Relaxed structures: Zn0.375Cd0.625S0.0625Se0.9375/Al0.125Ga0.875As0.5Sb0.5 on ZnS0.25Te0.75(110)

Each layer is strained to the substrate's lattice, and an alloy is one quasirandom cell.

Bulk Al0.125Ga0.875As0.5Sb0.5, strained in its (110) plane (2 Al, 8 As, 14 Ga and 8 Sb atoms), relaxed in r2SCAN+rVV10:
32
Lattice="8.3552 0 0 0 11.816 0 0 0 8.308" pbc="T T T"
Ga 4.174 0.094 0.919
Ga 8.254 5.898 0.932
Al 8.344 0.229 1.043
Sb 2.068 4.388 1.02
As 6.31 4.376 1.006
Ga 4.302 5.798 1.037
Sb 2.046 10.388 0.997
Sb 6.298 10.391 1.016
Sb 4.196 1.522 3.138
Ga 6.358 3.045 3.124
Sb 8.322 7.346 3.138
Ga 2.096 8.857 3.11
As 8.318 1.543 3.159
Ga 1.98 2.954 3.23
Sb 4.219 7.335 3.151
Ga 6.269 8.974 3.237
Ga 8.269 0.101 5.198
As 2.052 4.375 5.23
As 6.288 4.384 5.22
Ga 4.169 5.702 5.199
Sb 2.069 10.379 5.226
As 6.309 10.406 5.238
Ga 4.285 0.005 5.297
Ga 8.346 5.8 5.281
As 4.209 1.531 7.231
As 8.328 1.535 7.235
Ga 2.087 2.863 7.173
Sb 4.2 7.332 7.238
As 8.311 7.321 7.227
Al 6.379 8.858 7.157
Ga 6.274 2.954 7.256
Ga 1.97 8.74 7.266

A superlattice of the two layers (4 Al, 16 As, 20 Cd, 28 Ga, 2 S, 16 Sb, 30 Se and 12 Zn atoms), relaxed in r2SCAN:
128
Lattice="8.3552 0 0 0 11.816 0 0 0 33.3982" pbc="T T T"
Zn 0.008 0.118 0.92
Zn 4.165 0.099 0.892
Zn 8.344 5.813 0.92
Se 6.286 10.491 0.906
Se 1.95 4.239 1.027
Se 2.067 10.477 0.956
Se 6.398 4.241 1.059
Cd 4.177 5.714 1.077
Se 4.186 1.465 2.955
Zn 2.041 2.733 3.002
Se 8.352 7.143 2.976
Cd 2.042 8.796 3.011
Cd 6.316 8.8 2.963
Se 8.341 1.34 3.098
Zn 6.308 2.787 3.088
Se 4.185 7.295 3.187
Se 2.091 4.121 5.021
S 6.273 4.106 5.032
Cd 8.301 5.651 5.143
Se 6.385 10.294 5.126
Cd 4.174 11.74 5.11
Zn 8.353 11.736 5.137
Cd 4.242 5.63 5.205
Se 1.966 10.298 5.161
Cd 6.313 2.818 7.236
Se 8.339 1.154 7.267
Cd 2.042 2.766 7.277
Se 4.186 7.207 7.314
Cd 2.04 8.749 7.301
Cd 6.313 8.772 7.288
Se 4.193 1.283 7.363
Se 8.343 7.069 7.381
Zn 8.351 5.678 9.41
Se 2.09 10.426 9.36
Se 6.266 10.421 9.356
Zn 8.35 11.748 9.411
Zn 4.184 11.757 9.392
Se 1.974 4.231 9.464
Se 6.384 4.222 9.483
Cd 4.183 5.687 9.466
Se 4.188 1.442 11.337
Zn 2.051 2.704 11.388
Se 8.352 7.145 11.354
Cd 2.043 8.791 11.416
Cd 6.314 8.795 11.411
Se 8.345 1.315 11.482
Zn 6.303 2.756 11.471
Se 4.184 7.281 11.55
Se 2.095 4.077 13.4
S 6.273 4.054 13.425
Cd 4.249 5.574 13.546
Cd 8.298 5.579 13.476
Cd 4.182 11.746 13.516
Zn 8.353 11.72 13.544
Se 1.978 10.301 13.561
Se 6.381 10.298 13.561
Se 8.311 1.27 15.675
Cd 2.07 2.861 15.741
Se 4.218 7.134 15.702
Se 8.323 7.101 15.669
Cd 2.07 8.738 15.714
Se 4.229 1.352 15.758
Cd 6.295 3.017 15.782
Cd 6.294 8.811 15.755
Sb 2.057 10.471 17.834
Ga 4.183 0.12 17.889
Al 8.35 0.261 17.909
Sb 2.08 4.519 17.91
As 6.298 4.53 17.906
Ga 4.292 5.934 17.863
Ga 8.265 5.962 17.867
Sb 6.301 10.467 17.933
Sb 4.197 1.677 20.005
As 8.32 1.685 19.968
Ga 6.357 3.191 19.996
Sb 4.218 7.496 19.965
Sb 8.322 7.506 20.002
Ga 2.094 9.008 19.974
Ga 1.981 3.1 20.108
Ga 6.268 9.119 20.157
Ga 8.271 0.255 22.03
Ga 4.167 5.837 22.011
As 2.05 4.514 22.108
As 6.29 4.524 22.086
Ga 8.347 5.941 22.135
Sb 2.066 10.529 22.086
As 6.311 10.562 22.132
Ga 4.282 0.15 22.157
Al 6.381 9.009 24.04
As 4.207 1.677 24.09
As 8.329 1.68 24.074
Ga 2.086 3.01 24.055
Ga 6.273 3.095 24.118
Sb 4.201 7.481 24.054
As 8.312 7.47 24.083
Ga 1.97 8.891 24.127
Ga 4.173 0.245 26.087
Ga 8.252 6.045 26.094
Al 8.346 0.378 26.189
Sb 2.068 4.541 26.202
As 6.308 4.525 26.166
Ga 4.304 5.945 26.164
Sb 2.047 10.531 26.176
Sb 6.297 10.54 26.206
Sb 4.194 1.681 28.299
As 8.317 1.713 28.287
Ga 6.352 3.213 28.294
Sb 4.224 7.462 28.291
Sb 8.315 7.483 28.305
Ga 2.098 8.977 28.28
Ga 1.981 3.123 28.426
Ga 6.263 9.11 28.419
Ga 8.266 0.248 30.292
Ga 4.277 0.144 30.437
As 6.291 4.547 30.405
As 2.047 4.552 30.441
Ga 4.17 5.885 30.386
Sb 2.056 10.531 30.372
As 6.312 10.547 30.41
Ga 8.341 5.996 30.489
Ga 2.065 2.936 32.301
Ga 6.284 2.956 32.314
As 4.189 1.615 32.396
As 8.339 1.578 32.355
Sb 4.198 7.522 32.424
Ga 1.965 8.896 32.409
Al 6.384 9.02 32.352
As 8.315 7.459 32.487
